Relaxed structures from a DFT study of an adlayer of atomic Cl on W(110)

They can include metastable forms and reference structures, such as a clean host or a free molecule. Learned potentials proposed many of the starting structures, and made any amorphous part.

A slab (Cl14W64), relaxed in rev-vdW-DF2 with the first 32 atoms held:
78
Lattice="10.9878 0 0 -3.6626 10.3594 0 0 0 22.5" pbc="T T F"
W 0 0 6
W 2.747 0 6
W 5.494 0 6
W 8.241 0 6
W -0.916 2.59 6
W 1.831 2.59 6
W 4.578 2.59 6
W 7.325 2.59 6
W -1.831 5.18 6
W 0.916 5.18 6
W 3.663 5.18 6
W 6.41 5.18 6
W -2.747 7.769 6
W 0 7.769 6
W 2.747 7.769 6
W 5.494 7.769 6
W 0.916 1.295 8.243
W 3.663 1.295 8.243
W 6.41 1.295 8.243
W 9.156 1.295 8.243
W 0 3.885 8.243
W 2.747 3.885 8.243
W 5.494 3.885 8.243
W 8.241 3.885 8.243
W -0.916 6.475 8.243
W 1.831 6.475 8.243
W 4.578 6.475 8.243
W 7.325 6.475 8.243
W -1.831 9.064 8.243
W 0.916 9.064 8.243
W 3.663 9.064 8.243
W 6.41 9.064 8.243
W 2.748 0.008 10.495
W 8.245 0.006 10.476
W 10.984 0 10.48
W -0.912 2.59 10.48
W 1.827 2.584 10.48
W 4.557 2.59 10.483
W 7.324 2.583 10.492
W 0.917 5.187 10.495
W 3.681 5.178 10.482
W 6.414 5.186 10.476
W 9.152 5.18 10.48
W -2.744 7.769 10.48
W -0.005 7.764 10.48
W 2.726 7.77 10.483
W 5.493 7.763 10.492
W 1.85 10.358 10.482
W 3.69 1.202 12.662
W 0.882 1.316 12.716
W 9.185 1.274 12.716
W 6.382 1.386 12.652
W 8.282 3.809 12.72
W 2.725 3.885 12.681
W 5.514 3.891 12.672
W -0.044 3.959 12.72
W 1.859 6.382 12.662
W -0.949 6.495 12.716
W 7.353 6.454 12.716
W 4.551 6.566 12.652
W 6.451 8.988 12.72
W -1.876 9.139 12.72
W 0.894 9.065 12.681
W 3.682 9.071 12.672
Cl 7.645 0.461 14.491
Cl 2.415 2.119 14.494
Cl 5.814 5.641 14.491
Cl 0.583 7.299 14.494
Cl 10.525 1.292 14.748
Cl 5.424 2.661 14.742
Cl 8.693 6.471 14.748
Cl 3.593 7.841 14.742
Cl 2.804 5.083 14.771
Cl 0.973 10.262 14.771
Cl 8.182 3.537 15.046
Cl 0.038 4.227 15.045
Cl 6.351 8.716 15.046
Cl -1.793 9.406 15.045

A slab (Cl15W64), relaxed in rev-vdW-DF2 with the first 32 atoms held:
79
Lattice="10.9878 0 0 -3.6626 10.3594 0 0 0 22.5" pbc="T T F"
W 0 0 6
W 2.747 0 6
W 5.494 0 6
W 8.241 0 6
W -0.916 2.59 6
W 1.831 2.59 6
W 4.578 2.59 6
W 7.325 2.59 6
W -1.831 5.18 6
W 0.916 5.18 6
W 3.663 5.18 6
W 6.41 5.18 6
W -2.747 7.769 6
W 0 7.769 6
W 2.747 7.769 6
W 5.494 7.769 6
W 0.916 1.295 8.243
W 3.663 1.295 8.243
W 6.41 1.295 8.243
W 9.156 1.295 8.243
W 0 3.885 8.243
W 2.747 3.885 8.243
W 5.494 3.885 8.243
W 8.241 3.885 8.243
W -0.916 6.475 8.243
W 1.831 6.475 8.243
W 4.578 6.475 8.243
W 7.325 6.475 8.243
W -1.831 9.064 8.243
W 0.916 9.064 8.243
W 3.663 9.064 8.243
W 6.41 9.064 8.243
W -0.002 7.755 10.444
W 5.487 7.757 10.445
W -0.005 0.031 10.494
W 2.742 0.011 10.482
W 5.487 0.03 10.489
W 8.235 0.007 10.487
W -0.908 2.593 10.506
W 1.819 2.588 10.51
W 4.582 2.595 10.504
W 7.313 2.588 10.51
W -1.826 5.175 10.482
W 0.917 5.183 10.484
W 3.667 5.177 10.485
W 6.408 5.183 10.485
W -2.743 7.761 10.466
W 2.752 7.764 10.475
W -1.883 9.047 12.567
W 0.87 9.031 12.597
W 3.605 9.048 12.591
W 6.363 9.026 12.599
W 3.615 1.324 12.721
W 9.109 1.332 12.731
W -0.025 3.913 12.734
W 2.671 3.913 12.724
W 5.463 3.924 12.732
W 8.168 3.917 12.722
W -0.88 6.473 12.716
W 1.927 6.491 12.721
W 4.613 6.481 12.717
W 7.423 6.493 12.717
W 1.009 1.286 12.83
W 6.501 1.286 12.803
Cl -0.608 8.263 14.483
Cl 4.905 8.277 14.495
Cl -3.318 9.742 14.457
Cl 2.156 9.721 14.507
Cl -0.271 2.301 14.578
Cl 5.234 2.305 14.566
Cl -0.423 5.259 14.745
Cl 5.072 5.269 14.748
Cl 2.632 0.956 14.906
Cl 8.11 0.96 14.856
Cl 2.449 3.864 15.045
Cl 7.942 3.867 15.044
Cl 2.15 6.814 15.047
Cl 7.642 6.831 15.035
Cl 10.06 0.222 16.902

A slab (Cl15W64), relaxed in rev-vdW-DF2 with the first 32 atoms held:
79
Lattice="10.9878 0 0 -3.6626 10.3594 0 0 0 22.5" pbc="T T F"
W 0 0 6
W 2.747 0 6
W 5.494 0 6
W 8.241 0 6
W -0.916 2.59 6
W 1.831 2.59 6
W 4.578 2.59 6
W 7.325 2.59 6
W -1.831 5.18 6
W 0.916 5.18 6
W 3.663 5.18 6
W 6.41 5.18 6
W -2.747 7.769 6
W 0 7.769 6
W 2.747 7.769 6
W 5.494 7.769 6
W 0.916 1.295 8.243
W 3.663 1.295 8.243
W 6.41 1.295 8.243
W 9.156 1.295 8.243
W 0 3.885 8.243
W 2.747 3.885 8.243
W 5.494 3.885 8.243
W 8.241 3.885 8.243
W -0.916 6.475 8.243
W 1.831 6.475 8.243
W 4.578 6.475 8.243
W 7.325 6.475 8.243
W -1.831 9.064 8.243
W 0.916 9.064 8.243
W 3.663 9.064 8.243
W 6.41 9.064 8.243
W -0.02 7.765 10.443
W 2.738 0.006 10.479
W 10.982 0.006 10.491
W -0.909 2.591 10.482
W 1.825 2.589 10.454
W 4.587 2.584 10.489
W 7.331 2.573 10.508
W 0.91 5.184 10.468
W 3.687 5.18 10.47
W 6.42 5.176 10.485
W 9.152 5.18 10.477
W -2.745 7.776 10.482
W 2.754 7.776 10.482
W 5.492 7.769 10.497
W 1.868 10.356 10.505
W 4.577 10.352 10.537
W 3.658 1.25 12.595
W 2.749 3.86 12.631
W 1.829 6.452 12.57
W 0.892 9.007 12.6
W 0.92 1.339 12.716
W 9.214 1.303 12.726
W 5.557 3.827 12.729
W 8.307 3.824 12.727
W -0.009 3.991 12.717
W 7.346 6.448 12.7
W -0.932 6.511 12.708
W 4.534 6.46 12.673
W 6.43 8.981 12.735
W -1.869 9.166 12.73
W 6.377 1.361 12.8
W 3.684 8.928 12.886
Cl 4.774 0.12 14.488
Cl 2.517 2.255 14.498
Cl 2.985 5.434 14.459
Cl 5.876 5.738 14.526
Cl 0.614 7.365 14.473
Cl 7.791 0.585 14.555
Cl -2.26 6.551 14.721
Cl -0.367 1.354 14.751
Cl 5.54 2.808 14.871
Cl 8.334 3.622 15.049
Cl 0.247 4.315 15.03
Cl 6.397 8.757 15.046
Cl -1.655 9.498 15.054
Cl 3.391 8.256 15.186
Cl 4.119 4.255 16.883

A slab (Cl15W64), relaxed in rev-vdW-DF2 with the first 32 atoms held:
79
Lattice="10.9878 0 0 -3.6626 10.3594 0 0 0 22.5" pbc="T T F"
W 0 0 6
W 2.747 0 6
W 5.494 0 6
W 8.241 0 6
W -0.916 2.59 6
W 1.831 2.59 6
W 4.578 2.59 6
W 7.325 2.59 6
W -1.831 5.18 6
W 0.916 5.18 6
W 3.663 5.18 6
W 6.41 5.18 6
W -2.747 7.769 6
W 0 7.769 6
W 2.747 7.769 6
W 5.494 7.769 6
W 0.916 1.295 8.243
W 3.663 1.295 8.243
W 6.41 1.295 8.243
W 9.156 1.295 8.243
W 0 3.885 8.243
W 2.747 3.885 8.243
W 5.494 3.885 8.243
W 8.241 3.885 8.243
W -0.916 6.475 8.243
W 1.831 6.475 8.243
W 4.578 6.475 8.243
W 7.325 6.475 8.243
W -1.831 9.064 8.243
W 0.916 9.064 8.243
W 3.663 9.064 8.243
W 6.41 9.064 8.243
W 5.485 0.014 10.445
W 0.008 7.755 10.446
W 2.733 0.011 10.456
W 8.245 0.002 10.486
W 1.815 2.598 10.463
W 4.573 2.598 10.487
W 7.315 2.598 10.495
W 10.063 2.574 10.524
W -1.821 5.171 10.494
W 0.922 5.172 10.49
W 3.679 5.171 10.461
W 6.419 5.197 10.525
W 2.76 7.759 10.456
W 5.523 7.782 10.525
W 8.236 7.767 10.489
W 7.296 10.345 10.526
W -1.784 9.069 12.548
W 3.617 9.062 12.545
W 0.916 9.065 12.612
W 0.904 1.339 12.673
W 3.556 1.293 12.687
W 6.343 1.284 12.692
W 2.749 3.884 12.705
W 8.244 3.889 12.672
W 4.588 6.432 12.668
W -0.853 6.487 12.693
W 1.942 6.478 12.69
W 9.02 1.223 12.8
W 0.046 3.913 12.765
W 5.451 3.854 12.762
W 7.466 6.541 12.81
W 6.411 9.065 12.999
Cl 4.544 8.01 14.431
Cl -2.707 10.12 14.437
Cl -0.519 8.216 14.466
Cl 2.353 9.914 14.465
Cl 0.409 2.445 14.73
Cl 5.814 2.538 14.748
Cl 8.613 2.619 14.691
Cl 7.888 5.149 14.707
Cl -0.302 5.236 14.742
Cl 5.102 5.328 14.719
Cl 9.245 0.049 15.041
Cl 2.755 3.887 15.028
Cl 7.239 7.721 15.043
Cl 3.431 0.941 15.062
Cl 2.073 6.835 15.066

A slab (Cl15W64), relaxed in rev-vdW-DF2 with the first 32 atoms held:
79
Lattice="10.9878 0 0 -3.6626 10.3594 0 0 0 22.5" pbc="T T F"
W 0 0 6
W 2.747 0 6
W 5.494 0 6
W 8.241 0 6
W -0.916 2.59 6
W 1.831 2.59 6
W 4.578 2.59 6
W 7.325 2.59 6
W -1.831 5.18 6
W 0.916 5.18 6
W 3.663 5.18 6
W 6.41 5.18 6
W -2.747 7.769 6
W 0 7.769 6
W 2.747 7.769 6
W 5.494 7.769 6
W 0.916 1.295 8.243
W 3.663 1.295 8.243
W 6.41 1.295 8.243
W 9.156 1.295 8.243
W 0 3.885 8.243
W 2.747 3.885 8.243
W 5.494 3.885 8.243
W 8.241 3.885 8.243
W -0.916 6.475 8.243
W 1.831 6.475 8.243
W 4.578 6.475 8.243
W 7.325 6.475 8.243
W -1.831 9.064 8.243
W 0.916 9.064 8.243
W 3.663 9.064 8.243
W 6.41 9.064 8.243
W 10.073 2.579 10.433
W 4.574 10.346 10.444
W 2.745 0.014 10.508
W 5.47 0.023 10.477
W 1.835 2.578 10.487
W 4.568 2.581 10.483
W 7.313 2.601 10.456
W 0.934 5.184 10.495
W 3.655 5.188 10.472
W 6.436 5.21 10.493
W 9.148 5.178 10.485
W 0.014 7.753 10.49
W 2.752 7.762 10.487
W 5.529 7.783 10.544
W 8.211 7.766 10.541
W 7.333 10.314 10.507
W 9.209 1.21 12.474
W -0.023 3.814 12.64
W 5.495 3.941 12.591
W -0.915 6.503 12.629
W 4.581 6.479 12.638
W -1.789 9.105 12.602
W 3.651 9.08 12.575
W 0.89 1.329 12.724
W 6.429 1.309 12.717
W 2.76 3.889 12.694
W 8.274 3.855 12.699
W 0.957 9.068 12.659
W 3.59 1.302 12.875
W 1.944 6.511 12.887
W 7.466 6.436 13
W 6.456 9.132 13.387
Cl 8.107 2.016 14.43
Cl 0.206 5.383 14.405
Cl 5.264 2.462 14.46
Cl 4.618 8.033 14.455
Cl -0.533 8.206 14.492
Cl 2.407 9.943 14.522
Cl -2.724 10.156 14.527
Cl 5.499 5.359 14.583
Cl 0.097 2.516 14.763
Cl 8.35 4.89 14.923
Cl 2.792 3.955 15.045
Cl 7.387 7.605 15.17
Cl 3.312 0.777 15.309
Cl 2.229 7.029 15.305
Cl 5.727 10.156 15.765

A slab (Cl16W64), relaxed in rev-vdW-DF2 with the first 32 atoms held:
80
Lattice="10.9878 0 0 -3.6626 10.3594 0 0 0 22.5" pbc="T T F"
W 0 0 6
W 2.747 0 6
W 5.494 0 6
W 8.241 0 6
W -0.916 2.59 6
W 1.831 2.59 6
W 4.578 2.59 6
W 7.325 2.59 6
W -1.831 5.18 6
W 0.916 5.18 6
W 3.663 5.18 6
W 6.41 5.18 6
W -2.747 7.769 6
W 0 7.769 6
W 2.747 7.769 6
W 5.494 7.769 6
W 0.916 1.295 8.243
W 3.663 1.295 8.243
W 6.41 1.295 8.243
W 9.156 1.295 8.243
W 0 3.885 8.243
W 2.747 3.885 8.243
W 5.494 3.885 8.243
W 8.241 3.885 8.243
W -0.916 6.475 8.243
W 1.831 6.475 8.243
W 4.578 6.475 8.243
W 7.325 6.475 8.243
W -1.831 9.064 8.243
W 0.916 9.064 8.243
W 3.663 9.064 8.243
W 6.41 9.064 8.243
W -0.916 2.614 10.484
W 1.824 2.603 10.492
W 4.578 2.614 10.484
W 7.318 2.603 10.492
W 0.923 5.166 10.492
W 3.664 5.155 10.483
W 6.417 5.166 10.492
W 9.157 5.155 10.484
W 0 7.794 10.484
W 2.74 7.783 10.492
W 5.493 7.794 10.484
W 8.234 7.782 10.492
W -3.655 10.346 10.492
W -0.915 10.334 10.483
W 1.839 10.346 10.492
W 4.579 10.334 10.483
W 0.917 1.294 12.561
W 3.663 1.293 12.602
W 6.41 1.294 12.561
W 9.157 1.294 12.602
W -0.915 6.474 12.602
W 1.832 6.474 12.561
W 4.579 6.474 12.602
W 7.326 6.474 12.561
W 2.693 3.846 12.878
W 8.187 3.846 12.877
W 0.055 3.922 12.878
W 5.549 3.922 12.878
W -1.885 9.026 12.878
W 3.609 9.026 12.879
W 0.97 9.102 12.878
W 6.464 9.102 12.877
Cl 2.206 0.541 14.394
Cl 7.7 0.542 14.394
Cl -0.374 2.048 14.393
Cl 5.119 2.048 14.394
Cl 3.122 5.721 14.394
Cl 8.615 5.721 14.393
Cl 0.541 7.227 14.393
Cl 6.036 7.228 14.393
Cl 2.637 3.134 15.26
Cl 8.132 3.134 15.26
Cl 0.111 4.635 15.261
Cl 5.605 4.636 15.26
Cl -1.942 8.313 15.259
Cl 3.552 8.314 15.26
Cl 1.026 9.815 15.261
Cl 6.52 9.815 15.261

A slab (Cl16W64), relaxed in rev-vdW-DF2 with the first 32 atoms held:
80
Lattice="10.9878 0 0 -3.6626 10.3594 0 0 0 22.5" pbc="T T F"
W 0 0 6
W 2.747 0 6
W 5.494 0 6
W 8.241 0 6
W -0.916 2.59 6
W 1.831 2.59 6
W 4.578 2.59 6
W 7.325 2.59 6
W -1.831 5.18 6
W 0.916 5.18 6
W 3.663 5.18 6
W 6.41 5.18 6
W -2.747 7.769 6
W 0 7.769 6
W 2.747 7.769 6
W 5.494 7.769 6
W 0.916 1.295 8.243
W 3.663 1.295 8.243
W 6.41 1.295 8.243
W 9.156 1.295 8.243
W 0 3.885 8.243
W 2.747 3.885 8.243
W 5.494 3.885 8.243
W 8.241 3.885 8.243
W -0.916 6.475 8.243
W 1.831 6.475 8.243
W 4.578 6.475 8.243
W 7.325 6.475 8.243
W -1.831 9.064 8.243
W 0.916 9.064 8.243
W 3.663 9.064 8.243
W 6.41 9.064 8.243
W 2.733 0.028 10.497
W 5.48 0.028 10.498
W 8.227 0.028 10.497
W 10.973 0.028 10.497
W 1.827 2.569 10.48
W 4.573 2.569 10.48
W 7.321 2.569 10.48
W 10.067 2.57 10.48
W 0.901 5.208 10.497
W 3.648 5.208 10.497
W 6.395 5.207 10.497
W 9.142 5.208 10.497
W -0.005 7.749 10.48
W 2.742 7.749 10.48
W 5.489 7.749 10.48
W 8.236 7.749 10.48
W 0.022 3.912 12.574
W 2.768 3.912 12.574
W 5.516 3.911 12.574
W 8.262 3.911 12.574
W -1.809 9.091 12.574
W 0.936 9.091 12.575
W 3.686 9.091 12.574
W 6.43 9.091 12.575
W 0.773 1.397 12.899
W 3.518 1.396 12.9
W 6.267 1.397 12.899
W 9.012 1.396 12.9
W -1.058 6.576 12.898
W 1.688 6.576 12.9
W 4.435 6.576 12.899
W 7.181 6.576 12.899
Cl -1.303 4.586 14.454
Cl 1.445 4.585 14.456
Cl 4.192 4.586 14.454
Cl 6.938 4.585 14.456
Cl -3.133 9.766 14.453
Cl -0.386 9.765 14.457
Cl 2.36 9.766 14.454
Cl 5.108 9.765 14.457
Cl -0.629 1.899 14.931
Cl 2.118 1.898 14.934
Cl 4.864 1.898 14.93
Cl 7.612 1.897 14.934
Cl -2.46 7.078 14.93
Cl 0.287 7.077 14.934
Cl 3.034 7.077 14.932
Cl 5.78 7.077 14.931

A slab (Cl16W64), relaxed in rev-vdW-DF2 with the first 32 atoms held:
80
Lattice="10.9878 0 0 -3.6626 10.3594 0 0 0 22.5" pbc="T T F"
W 0 0 6
W 2.747 0 6
W 5.494 0 6
W 8.241 0 6
W -0.916 2.59 6
W 1.831 2.59 6
W 4.578 2.59 6
W 7.325 2.59 6
W -1.831 5.18 6
W 0.916 5.18 6
W 3.663 5.18 6
W 6.41 5.18 6
W -2.747 7.769 6
W 0 7.769 6
W 2.747 7.769 6
W 5.494 7.769 6
W 0.916 1.295 8.243
W 3.663 1.295 8.243
W 6.41 1.295 8.243
W 9.156 1.295 8.243
W 0 3.885 8.243
W 2.747 3.885 8.243
W 5.494 3.885 8.243
W 8.241 3.885 8.243
W -0.916 6.475 8.243
W 1.831 6.475 8.243
W 4.578 6.475 8.243
W 7.325 6.475 8.243
W -1.831 9.064 8.243
W 0.916 9.064 8.243
W 3.663 9.064 8.243
W 6.41 9.064 8.243
W 0 0 10.484
W 2.747 0 10.483
W 5.494 0.001 10.484
W 8.241 0 10.483
W -0.916 2.59 10.483
W 1.831 2.59 10.483
W 4.578 2.59 10.484
W 7.325 2.59 10.483
W -1.831 5.18 10.483
W 0.916 5.18 10.484
W 3.663 5.18 10.483
W 6.409 5.18 10.484
W -2.747 7.77 10.483
W 0 7.769 10.483
W 2.746 7.77 10.483
W 5.493 7.77 10.483
W 0.917 1.296 12.691
W 3.661 1.297 12.692
W 6.412 1.296 12.692
W 9.155 1.297 12.692
W -0.001 3.886 12.692
W 2.749 3.885 12.692
W 5.493 3.886 12.692
W 8.242 3.885 12.692
W -0.916 6.476 12.692
W 1.832 6.476 12.692
W 4.578 6.476 12.692
W 7.326 6.477 12.692
W -1.831 9.065 12.692
W 0.914 9.065 12.691
W 3.663 9.065 12.692
W 6.408 9.065 12.691
Cl 1.377 0.001 14.702
Cl 4.124 0.001 14.701
Cl 6.872 0.001 14.703
Cl 9.618 0.002 14.701
Cl 0.462 2.591 14.701
Cl 3.208 2.591 14.704
Cl 5.956 2.591 14.701
Cl 8.702 2.592 14.704
Cl -0.455 5.181 14.703
Cl 2.292 5.181 14.701
Cl 5.039 5.181 14.703
Cl 7.786 5.182 14.701
Cl -1.371 7.771 14.703
Cl 1.376 7.771 14.702
Cl 4.124 7.771 14.703
Cl 6.87 7.771 14.702

A slab (Cl16W64), relaxed in rev-vdW-DF2 with the first 32 atoms held:
80
Lattice="10.9878 0 0 -3.6626 10.3594 0 0 0 22.5" pbc="T T F"
W 0 0 6
W 2.747 0 6
W 5.494 0 6
W 8.241 0 6
W -0.916 2.59 6
W 1.831 2.59 6
W 4.578 2.59 6
W 7.325 2.59 6
W -1.831 5.18 6
W 0.916 5.18 6
W 3.663 5.18 6
W 6.41 5.18 6
W -2.747 7.769 6
W 0 7.769 6
W 2.747 7.769 6
W 5.494 7.769 6
W 0.916 1.295 8.243
W 3.663 1.295 8.243
W 6.41 1.295 8.243
W 9.156 1.295 8.243
W 0 3.885 8.243
W 2.747 3.885 8.243
W 5.494 3.885 8.243
W 8.241 3.885 8.243
W -0.916 6.475 8.243
W 1.831 6.475 8.243
W 4.578 6.475 8.243
W 7.325 6.475 8.243
W -1.831 9.064 8.243
W 0.916 9.064 8.243
W 3.663 9.064 8.243
W 6.41 9.064 8.243
W 2.742 7.758 10.422
W 8.236 7.758 10.422
W 2.745 0.011 10.494
W 5.483 0.019 10.453
W 8.239 0.011 10.494
W 10.976 0.019 10.453
W -0.901 2.593 10.494
W 1.843 2.593 10.521
W 4.592 2.593 10.494
W 7.337 2.593 10.522
W -1.811 5.178 10.496
W 0.9 5.177 10.525
W 3.683 5.178 10.497
W 6.394 5.177 10.525
W -0.019 7.762 10.488
W 5.475 7.762 10.488
W 0.846 1.367 12.62
W 6.34 1.367 12.62
W 2.848 3.803 12.64
W 8.342 3.802 12.639
W 1.836 6.489 12.582
W 7.33 6.489 12.581
W -1.908 9.005 12.614
W 3.586 9.006 12.614
W 0.948 9.094 12.637
W 6.442 9.094 12.637
W 3.671 1.248 12.857
W 9.164 1.248 12.858
W -0.004 3.933 12.878
W 5.491 3.934 12.878
W -1.029 6.515 12.875
W 4.464 6.515 12.876
Cl 1.957 0.19 14.373
Cl 7.451 0.191 14.374
Cl 1.819 4.986 14.427
Cl 7.313 4.985 14.425
Cl 0.646 7.508 14.404
Cl 6.14 7.507 14.403
Cl 0.467 2.521 14.79
Cl 5.961 2.522 14.79
Cl 3.247 2.599 14.854
Cl 8.741 2.599 14.854
Cl -2.066 7.8 14.901
Cl 3.429 7.8 14.901
Cl 6.464 10.249 14.895
Cl 0.97 10.25 14.893
Cl -0.894 5.149 14.957
Cl 4.6 5.15 14.958
